Relaxed surfaces of SbP8 (C2/m)

Miller indices refer to the conventional cell with roughly a = 10.6 Å, b = 3.3 Å, c = 21.8 Å, beta = 91.0°. A slab's termination, or an adsorbate's site, needn't be the most stable one. Unless it was free, the lattice is the bulk crystal's, which may come from another functional.

A (100) slab (32 P and 4 Sb atoms), relaxed in r2SCAN+rVV10:
36
Lattice="3.272 0 0 0 21.9143 0 0 0 22.5919" pbc="T T F"
P 0 8.527 6.914
P 1.636 7.053 6.964
P 0 4.038 7.335
P 1.636 2.57 7.423
P 0 21.435 7.601
P 1.636 19.965 7.677
Sb 0 12.169 7.774
P 0 16.895 7.831
P 1.636 15.427 7.986
P 1.636 6.492 9.129
Sb 0 9.709 9.228
P 0 5.023 9.359
P 1.636 1.9 9.567
P 0 0.423 9.661
P 1.636 19.28 9.815
P 0 17.803 9.888
P 0 13.297 10.106
P 1.636 14.776 10.119
P 0 7.013 12.473
P 1.636 8.492 12.486
P 1.636 3.986 12.704
P 0 2.509 12.777
P 1.636 21.366 12.931
P 0 19.889 13.025
P 1.636 16.766 13.233
Sb 1.636 12.08 13.364
P 0 15.297 13.463
P 0 6.363 14.606
P 1.636 4.894 14.761
Sb 1.636 9.62 14.818
P 0 1.824 14.915
P 1.636 0.354 14.991
P 0 19.219 15.169
P 1.636 17.752 15.257
P 0 14.736 15.628
P 1.636 13.262 15.678

A (512) slab (96 P and 12 Sb atoms), relaxed in r2SCAN+rVV10 with the first 42 atoms held:
108
Lattice="9.8026 0 0 -4.0621 22.1384 0 0 0 24.9002" pbc="T T F"
P 3.641 8.433 10.57
Sb 3.325 12.124 10.623
P -3.487 21.591 10.574
Sb -0.315 9.755 10.709
P 6.497 0.289 10.758
P -0.631 13.447 10.762
P 8.093 6.338 11.078
P 1.003 19.33 11.116
P 2.216 6.862 11.162
P 4.915 20.006 11.201
P 0.683 3.868 11.381
P 3.461 16.85 11.518
P 6.621 4.77 11.598
P -0.404 17.752 11.734
P 5.167 1.614 11.915
P 9.08 2.29 12
P -1.937 14.758 11.954
P 1.989 15.282 12.037
P 0.91 8.173 12.354
Sb 0.595 11.865 12.407
P 3.585 21.331 12.358
P 3.767 0.029 12.542
Sb 6.757 9.496 12.493
P 6.441 13.187 12.546
P 5.363 6.079 12.863
P -0.514 6.603 12.946
P -1.728 19.071 12.9
P 2.185 19.747 12.985
P 7.756 3.609 13.166
P 0.731 16.591 13.302
P 3.891 4.511 13.383
P -3.134 17.493 13.519
P 2.437 1.354 13.699
P 5.135 14.499 13.738
P 6.349 2.03 13.784
P -0.741 15.022 13.822
P 7.983 7.914 14.138
P 0.855 21.072 14.142
Sb 7.667 11.606 14.192
Sb 4.027 9.236 14.277
P 3.711 12.928 14.33
P -3.026 21.909 14.326
P 5.312 5.824 6.413
P -1.573 18.829 6.656
P 6.928 6.999 6.91
Sb 4.905 10.194 7.283
P 0.042 19.969 7.255
P 2.644 1.036 7.424
P 3.743 6.791 7.565
P 5.326 14.109 7.566
P -3.252 19.816 7.617
P 4.224 2.487 7.849
P 2.249 5.235 7.977
P -2.808 15.447 8.023
P 5.084 18.246 8.092
P 0.947 2.054 8.391
P 3.624 15.23 8.406
P 6.353 8.419 8.528
P -0.57 21.465 8.796
Sb 2.487 9.963 8.866
P 2.137 13.695 8.932
P 9.277 0.505 8.959
Sb 5.845 12.126 9.205
P 1.038 6.569 9.279
P 3.775 19.558 9.312
P 3.479 3.887 9.354
P 4.891 7.056 9.421
P 6.28 16.873 9.503
P -2.195 20.21 9.496
P -0.442 5.029 9.819
P 2.343 18.008 9.949
P 7.927 1.854 10.105
P 0.814 15 10.145
P 2.02 2.531 10.267
P 4.714 15.541 10.295
P 2.638 5.819 14.605
P 5.332 18.83 14.633
P 6.538 6.36 14.755
P -0.575 19.507 14.795
P 5.009 3.353 14.951
P -2.009 16.332 15.081
P 9.546 1.15 15.404
P 1.072 4.488 15.397
P 2.461 14.304 15.479
P 3.873 17.474 15.546
P 3.577 1.803 15.588
P 6.313 14.791 15.621
Sb 1.507 9.235 15.695
P -1.926 20.856 15.942
P 5.215 7.666 15.968
Sb 4.865 11.398 16.035
P 3.86 22.034 16.104
P 0.999 12.942 16.372
P 3.728 6.131 16.494
P -3.398 19.307 16.509
P 2.268 3.115 16.808
P 0.357 5.914 16.877
P 5.103 16.126 16.923
P 3.128 18.874 17.051
P 0.802 1.544 17.283
P 2.026 7.252 17.335
P 3.609 14.569 17.335
P 4.708 20.324 17.476
P 7.31 1.391 17.645
Sb 2.447 11.167 17.617
P 0.424 14.362 17.991
P 8.925 2.532 18.244
P 2.04 15.537 18.487

A (310) slab (80 P and 10 Sb atoms), relaxed in r2SCAN+rVV10 with the first 36 atoms held:
90
Lattice="7.2984 0 0 0.3757 21.9111 0 0 0 25.9238" pbc="T T F"
P 3.23 14.962 10.821
P 3.511 19.37 11.008
P 3.273 1.951 11.063
Sb 5.897 12.168 11.077
P 3.535 6.509 11.23
P 6.079 16.975 11.168
P 6.246 21.533 11.249
P 6.016 4.109 11.311
P 6.321 8.513 11.52
P 2.051 13.511 11.983
P 2.355 17.915 12.191
P 2.126 0.492 12.254
P 2.292 5.049 12.334
P 4.836 15.515 12.272
Sb 2.475 9.856 12.425
P 5.099 20.074 12.44
P 4.861 2.654 12.495
P 5.141 7.063 12.681
P 1.03 14.999 13.243
P 1.31 19.408 13.429
P 1.072 1.988 13.484
Sb 3.696 12.206 13.499
P 3.879 17.013 13.59
P 3.816 4.147 13.733
P 1.335 6.547 13.652
P 4.045 21.57 13.67
P 4.12 8.551 13.941
P 7.149 13.549 14.404
P 7.453 17.953 14.613
P 7.224 0.529 14.675
P 2.636 15.553 14.693
P 0.092 5.087 14.755
Sb 0.274 9.894 14.846
P 2.66 2.692 14.916
P 2.898 20.111 14.861
P 2.941 7.1 15.102
P 0.991 2.492 6.995
P 0.769 7.232 7.029
P 6.504 13.656 7.109
P 6.768 1.113 7.182
P 1.5 19.311 7.244
P 6.741 5.465 7.356
P 1.239 14.559 7.392
P 7.129 17.84 7.418
Sb 6.837 9.535 7.707
P 5.324 14.965 8.434
P 0.847 4.082 8.564
P 5.816 19.181 8.594
P 5.461 2.032 8.654
P 1.095 16.388 8.69
Sb 0.655 12.382 8.8
P 1.45 20.696 8.773
P 5.65 6.523 8.91
P 1.265 8.173 9
P 4.202 13.455 9.562
P 4.368 0.474 9.791
P 4.536 17.826 9.776
P 4.477 4.985 9.941
Sb 4.716 9.739 9.916
P 6.916 15.38 9.928
P 7.068 2.753 9.964
P 7.242 19.897 10.114
P 7.298 6.946 10.335
P 6.172 15.116 15.589
P 6.227 2.165 15.81
P 6.553 6.682 15.996
Sb 1.455 12.323 16.008
P 1.694 17.077 15.983
P 6.401 19.309 15.96
P 1.635 4.236 16.148
P 1.803 21.588 16.133
P 1.969 8.607 16.362
P 4.906 13.889 16.924
P 0.521 15.539 17.013
Sb 5.516 9.68 17.123
P 4.721 1.366 17.151
P 5.076 5.674 17.234
P 0.355 2.881 17.33
P 0.71 20.03 17.27
P 5.324 17.98 17.36
P 0.847 7.097 17.49
Sb 6.632 12.527 18.217
P 6.34 4.222 18.506
P 4.932 7.503 18.532
P 6.729 16.597 18.568
P 4.671 2.751 18.68
P 6.702 20.949 18.742
P 6.966 8.406 18.815
P 5.402 14.83 18.894
P 5.18 19.57 18.929

A (312) slab (80 P and 10 Sb atoms), relaxed in r2SCAN+rVV10 with the first 32 atoms held:
90
Lattice="7.2984 0 0 -2.522 22.3662 0 0 0 26.0354" pbc="T T F"
P 1.595 5.479 11.109
P 5.624 9.038 11.065
P 0.45 22.294 11.247
Sb 5.199 12.701 11.424
P 3.858 18.558 11.384
P 0.375 2.242 11.57
P 2.533 15.484 11.779
P 4.444 7.37 11.884
P -0.697 20.612 12.094
Sb 1.777 10.152 12.239
P 3.118 4.295 12.28
P 6.526 0.56 12.417
P 1.353 13.816 12.599
P -1.916 17.375 12.554
P 0.638 6.656 12.72
P 2.813 19.747 12.915
P 1.963 2.619 13.12
P 4.139 15.71 13.315
P 3.423 8.55 13.437
P 6.693 4.992 13.482
P -1.75 21.807 13.619
Sb 2.999 12.214 13.796
P 1.658 18.071 13.756
P 5.473 1.755 13.942
P 0.333 14.997 14.151
P 2.244 6.882 14.256
P 4.401 20.124 14.466
Sb -0.423 9.665 14.611
P 0.918 3.808 14.652
P 4.326 0.072 14.789
P 3.182 16.887 14.926
P -0.847 13.329 14.971
P 6.227 6.818 6.414
P 0.564 8.054 6.572
P 1.328 19.894 6.756
P 3.022 21.051 7.005
Sb 5.876 11.063 7.667
P 4.091 1.791 7.783
P 5.661 3.301 7.865
P 4.977 7.602 8.01
P -1.067 14.984 8.068
P 0.624 16.367 8.161
P -0.056 20.735 8.2
P 0.377 9.315 8.403
P 3.7 5.941 8.67
P 5.326 0.039 8.764
P -1.29 19.058 8.909
P 2.661 2.668 9.209
Sb -0.056 12.913 9.317
P 4.786 15.966 9.413
P -0.738 7.803 9.523
P 5.286 4.577 9.599
P 1.448 21.042 9.768
Sb 3.963 10.6 9.866
P 0.28 17.665 9.869
P 1.448 1.019 10.036
P 3.559 14.316 10.19
P 2.839 7.127 10.338
P -2.264 20.214 10.527
P 4.168 3.097 10.771
P -0.969 16.211 10.961
P 5.745 6.156 15.074
P 0.608 19.269 15.265
P 7.041 2.152 15.508
P 1.938 15.239 15.698
P 1.217 8.05 15.845
P 3.329 21.347 15.999
P 4.497 4.702 16.166
Sb 0.813 11.766 16.17
P 3.328 1.324 16.267
P -0.51 17.79 16.436
P 5.514 14.563 16.512
P -0.009 6.401 16.622
Sb 4.832 9.453 16.719
P 2.115 19.698 16.827
P 6.066 3.308 17.127
P -0.549 22.328 17.271
P 1.077 16.426 17.366
P 4.4 13.051 17.632
P 4.833 1.631 17.835
P 4.153 5.999 17.874
P 5.843 7.382 17.968
P -0.201 14.764 18.025
P -0.884 19.066 18.17
P 0.685 20.576 18.253
Sb -1.099 11.303 18.368
P 1.755 1.315 19.03
P 3.448 2.472 19.28
P 4.212 14.312 19.463
P -1.45 15.549 19.622

A (513) slab (96 P and 12 Sb atoms), relaxed in r2SCAN+rVV10 with the first 40 atoms held:
108
Lattice="9.8026 0 0 -1.3317 22.4685 0 0 0 24.9313" pbc="T T F"
P 5.057 18.34 10.556
Sb 2.415 10.05 10.656
P 1.021 6.615 10.754
Sb 6.056 12.419 10.759
P 3.414 4.128 10.859
P 4.947 7.13 10.879
P 2.1 13.726 11.002
P 9.352 5.01 11.147
P 7.898 1.839 11.212
P 2.008 2.506 11.351
P -0.757 21.859 11.462
P 6.497 0.21 11.712
P 3.733 19.563 11.822
P 6.192 17.058 12.026
P 7.646 20.23 11.961
P 3.641 8.343 12.171
P 0.794 14.938 12.295
P 2.327 17.94 12.314
Sb -0.315 9.65 12.414
P 4.72 15.454 12.42
P 8.093 6.215 12.512
Sb 3.325 12.019 12.517
P 0.683 3.728 12.617
P 2.216 6.73 12.637
P -0.631 13.326 12.76
P 6.621 4.61 12.905
P 5.167 1.438 12.97
P 9.08 2.106 13.109
P 6.315 21.459 13.22
P 2.435 22.278 13.47
P 1.003 19.163 13.581
P 4.915 19.83 13.719
P 3.461 16.658 13.784
P 0.91 7.943 13.929
P 7.866 14.538 14.053
P -0.404 17.54 14.072
Sb 6.757 9.25 14.172
P 1.989 15.053 14.178
Sb 0.595 11.619 14.275
P 7.756 3.328 14.375
P 8.171 5.85 6.982
P 0.128 7.141 7.123
P 5.286 0.63 7.319
Sb 7.8 10.748 7.348
P 6.57 7.292 7.422
P 3.83 2.291 7.714
P 5.008 5.775 7.683
P 0.842 17.942 7.671
P 7.838 3.954 7.898
P 8.181 14.765 7.851
P 2.182 0.951 8.271
P -0.247 19.727 8.286
P 9.135 8.725 8.363
P 3.478 21.465 8.482
Sb 5.307 10.412 8.802
P 6.426 15.701 8.794
P 0.107 16.178 8.781
P 7.807 18.594 8.908
P 3.741 7.033 8.998
P 6.143 4.562 9.13
P 4.908 14.126 9.191
P 2.288 5.413 9.385
P 7.631 7.487 9.366
Sb 8.626 12.672 9.386
P 0.853 2.25 9.452
P 4.821 2.859 9.667
P 1.928 22.221 9.783
P 9.244 0.624 9.939
P 6.505 19.945 10.059
P 0.634 20.542 10.311
P -0.874 17.309 10.366
P 6.352 8.814 10.52
P 3.561 15.323 10.505
P 7.422 15.78 10.771
P 5.391 5.888 14.16
P 9.251 6.345 14.426
P 6.461 12.855 14.412
P 2.376 1.127 14.62
P 3.884 4.359 14.565
P 6.308 1.723 14.872
P 3.569 21.045 14.992
P -0.249 21.916 15.148
P 7.991 18.809 15.264
Sb 4.187 8.997 15.546
P 0.723 16.255 15.546
P 2.157 19.418 15.48
P 5.182 14.181 15.565
P 7.905 7.543 15.74
P 6.67 17.107 15.801
P -0.731 14.635 15.933
P 5.006 3.074 16.023
P 6.386 5.967 16.137
Sb 7.505 11.256 16.129
P 2.903 5.491 16.15
P 9.335 0.203 16.449
P 3.257 1.941 16.645
P 3.678 12.943 16.568
P 0.828 20.717 16.661
P 4.974 17.715 17.034
P 4.632 6.904 17.08
P 7.805 15.894 17.248
P -0.82 19.377 17.217
P 2.168 3.727 17.261
P 6.243 14.376 17.509
Sb 5.013 10.921 17.584
P 7.527 21.038 17.613
P 2.882 14.527 17.808
P 4.642 15.818 17.949

A (20-3) slab (96 P and 12 Sb atoms), relaxed in r2SCAN+rVV10 with the first 40 atoms held:
108
Lattice="6.544 0 0 1.636 27.5552 0 0 0 27.1642" pbc="T T F"
P 1.636 0.92 11.273
P 4.908 0.92 11.273
Sb 1.636 10.712 11.435
Sb 4.908 10.712 11.435
Sb 1.636 13.568 11.537
Sb 4.908 13.568 11.537
P 1.636 23.359 11.699
P 4.908 23.359 11.699
P 3.272 20.3 12.158
P 6.544 20.3 12.158
P 1.636 6.495 12.35
P 4.908 6.495 12.35
P 3.272 24.572 12.545
P 6.544 24.572 12.545
P 3.272 3.465 13.011
P 6.544 3.465 13.011
P 1.636 21.516 12.992
P 4.908 21.516 12.992
P 3.272 7.728 13.156
P 6.544 7.728 13.156
P 3.272 16.245 13.513
P 6.544 16.245 13.513
P 1.636 4.757 13.754
P 4.908 4.757 13.754
P 1.636 13.275 14.111
P 4.908 13.275 14.111
P 1.636 17.538 14.255
P 4.908 17.538 14.255
P 1.636 27.042 14.275
P 4.908 27.042 14.275
P 3.272 23.986 14.722
P 6.544 23.986 14.722
P 3.272 14.508 14.916
P 6.544 14.508 14.916
P 1.636 0.703 15.109
P 4.908 0.703 15.109
P 1.636 25.199 15.567
P 4.908 25.199 15.567
Sb 3.272 7.435 15.729
Sb 6.544 7.435 15.729
Sb 4.908 13.497 7.373
Sb 3.48 16.027 7.468
Sb 6.337 16.026 7.468
P 3.272 26.325 7.51
P 6.544 26.325 7.51
P 1.636 23.328 7.885
P 4.908 23.327 7.888
P 3.259 10.033 7.975
P 6.559 10.033 7.975
P 3.272 0.03 8.263
P 6.544 0.029 8.263
P 1.636 7.191 8.45
P 3.272 24.418 8.769
P 6.544 24.418 8.768
P 4.909 6.998 8.855
P 1.637 11.238 8.863
P 4.909 11.195 8.892
P 1.636 19.547 9.129
P 4.908 19.514 9.178
P 3.257 8.269 9.412
P 6.561 8.27 9.414
P 3.274 20.806 9.941
P 6.543 20.806 9.941
P 1.637 2.746 9.968
P 4.907 2.748 9.97
P 3.3 16.461 10.012
P 6.518 16.461 10.012
P 1.637 17.789 10.533
P 1.636 27.227 10.469
P 4.908 27.227 10.469
P 4.909 17.807 10.636
P 3.271 3.967 10.807
P 6.545 3.965 10.803
Sb 3.462 10.305 16.027
Sb 6.358 10.302 16.024
P 3.272 20.239 16.014
P 6.543 20.239 16.014
P 3.271 3.384 16.519
P 1.636 17.136 16.481
P 4.908 17.134 16.478
P 1.635 21.463 16.846
P 4.907 21.464 16.846
P 6.544 3.151 17.14
P 1.619 0.003 17.305
P 4.924 0.003 17.305
P 3.273 18.373 17.285
P 6.543 18.373 17.285
P 3.272 1.409 17.709
P 1.764 4.238 17.961
P 4.78 4.238 17.959
P 4.907 12.761 17.979
P 6.543 1.207 18.235
P 1.64 13.016 18.233
P 3.274 24.241 18.484
P 6.54 24.241 18.484
P 3.302 9.844 18.579
P 6.519 9.844 18.577
P 3.359 14.166 18.623
P 6.461 14.166 18.605
P 1.635 21.101 19.053
P 4.907 21.101 19.055
P 1.638 11.06 19.336
P 1.635 25.343 19.373
P 4.907 25.321 19.411
P 4.911 11.065 19.457
Sb 3.272 2.975 19.728
P 3.271 22.369 19.799
P 6.544 22.369 19.799
